Crystal record: SrAg2SnSe4 (I-42m)

SrAg2SnSe4 was built from CaAg2SnS4 (I-42m; itself a constructed crystal) by replacing S by Se, then replacing Ca by Sr.

How was it computed?
Structure relaxed by r2SCAN in the program VASP. Also run on that structure: TASK (VASP). Relaxed separately: PBEsol (VASP) and the machine-learned potential PET-OMat-S.

Computing times, on virtual CPUs of a shared Intel Xeon server
Method | k-points | One run
r2SCAN (VASP) | 7×7×7 | not given
r2SCAN (GPAW) | 7×7×7 | 2.4 min on 8 CPUs
PBEsol (VASP) | 7×7×7 | not given
SCAN (VASP) | 7×7×7 | not given
TASK (VASP) | 7×7×7 | not given
HSE06 (VASP) | 6×6×6 | not given
PET-OMat-S | n/a | under 1 s on 1 CPU
One run is the wall time to compute the 8-atom cell from scratch, at fixed geometry with those k-points, plus any analysis of its bands, orbitals and charges, which differs between methods. HSE06 (VASP) takes its exact exchange from every second k-point along each axis.

The cell's proportions changed by 59% as it relaxed. A machine-learned potential finds that this structure, once disturbed, distorts and gains at least 14 meV per atom. TASK is a meta-GGA for band gaps, whose exchange depends strongly on the kinetic energy density, with LDA correlation. The density of states is a broadened average over interpolated bands, and can be 20% or more from the value at the Fermi level itself.

Where are the atoms?
data_SrAg2SnSe4
_symmetry_space_group_name_H-M 'I-42m'
_symmetry_Int_Tables_number 121
_cell_length_a 7.308
_cell_length_b 7.308
_cell_length_c 8.109
_cell_angle_alpha 90
_cell_angle_beta 90
_cell_angle_gamma 90
loop_
_atom_site_label
_atom_site_fract_x
_atom_site_fract_y
_atom_site_fract_z
Se1 0.2983 0.2983 0.1782
Sr1 0 0 0
Ag1 0 0.5 0.25
Sn1 0 0 0.5

What does the calculation predict?
Band gap (eV): r2SCAN gives 0.00, PBEsol gives 0.00, TASK gives 0.41
Formation energy (eV/atom): r2SCAN gives −0.802, PBEsol gives −0.647, PET-OMat-S gives −0.680
Volume per atom (Å³): r2SCAN gives 27.07, PBEsol gives 25.97, PET-OMat-S gives 27.78
Density of states at E_F (states/eV per atom): r2SCAN gives 0.02, PBEsol gives 0.05
Highest phonon at Γ (cm⁻¹): PBEsol gives 231, PET-OMat-S gives 221

It has no band gap in r2SCAN.

What is known of its stability?
At 0 K, PBEsol finds it unstable, with imaginary vibration at the zone centre (down to 35i cm⁻¹).